Relaxed structures: MgI2 on WTe2

In the stack, the two sheets are strained by up to about 3% to share a cell.

The stack (I6Mg3Te8W4), relaxed in r2SCAN+rVV10:
21
Lattice="7.1415 0 0 -3.5707 6.1847 0 0 0 24.8388" pbc="T T F"
Te 0 2.06 7.01
Te 3.571 2.06 7.01
Te -1.786 5.152 7.01
Te 1.783 5.153 7.01
W 3.567 0 8.799
W 1.788 3.093 8.798
W 5.356 3.089 8.799
W 3.57 6.182 8.797
Te 0.006 2.059 10.581
Te 3.572 2.061 10.594
Te -1.789 5.148 10.589
Te 1.78 5.157 10.586
I 2.693 0.171 14.478
I -0.887 2.233 14.489
I 2.694 4.289 14.483
Mg 3.883 2.234 16.148
Mg 0.313 0.177 16.172
Mg 0.312 4.301 16.171
I 5.071 0.17 17.848
I 1.501 2.231 17.847
I -2.071 4.293 17.848
